Relaxed crystal structures

Fe2Pd (Cmcm), relaxed in r2SCAN:
{"group": "Cmcm", "cell": {"a": 3.211, "b": 12.18, "c": 4.061}, "sites": [["Fe", "4c", 0, 0.0937, 0.25], ["Fe", "4c", 0, 0.7477, 0.25], ["Pd", "4c", 0, 0.4202, 0.25]]}

Fe2Pd (P4/nmm), relaxed in r2SCAN:
{"group": "P4/nmm", "origin": 2, "cell": {"a": 2.884, "c": 9.4}, "sites": [["Pd", "2c", 0.25, 0.25, 0.1055], ["Fe", "2c", 0.25, 0.25, 0.7284], ["Fe", "2c", 0.25, 0.25, 0.4245]]}

Fe2Ni (I4/mmm), relaxed in r2SCAN:
{"group": "I4/mmm", "cell": {"a": 2.501, "c": 10.977}, "sites": [["Ni", "2a", 0, 0, 0], ["Fe", "4e", 0, 0, 0.3389]]}

Fe2Zn (Cmcm), relaxed in r2SCAN:
{"group": "Cmcm", "cell": {"a": 3.077, "b": 11.808, "c": 4.066}, "sites": [["Fe", "4c", 0, 0.0863, 0.25], ["Fe", "4c", 0, 0.7445, 0.25], ["Zn", "4c", 0, 0.4131, 0.25]]}

Fe2Ni (Immm), relaxed in r2SCAN:
{"group": "Immm", "cell": {"a": 2.635, "b": 8.328, "c": 3.159}, "sites": [["Ni", "2a", 0, 0, 0], ["Fe", "4g", 0, 0.3348, 0]]}

Fe2Pd (P4/mmm), relaxed in r2SCAN:
{"group": "P4/mmm", "cell": {"a": 2.776, "c": 10.237}, "sites": [["Fe", "1a", 0, 0, 0], ["Pd", "2h", 0.5, 0.5, 0.1806], ["Fe", "2g", 0, 0, 0.3517], ["Fe", "1d", 0.5, 0.5, 0.5]]}
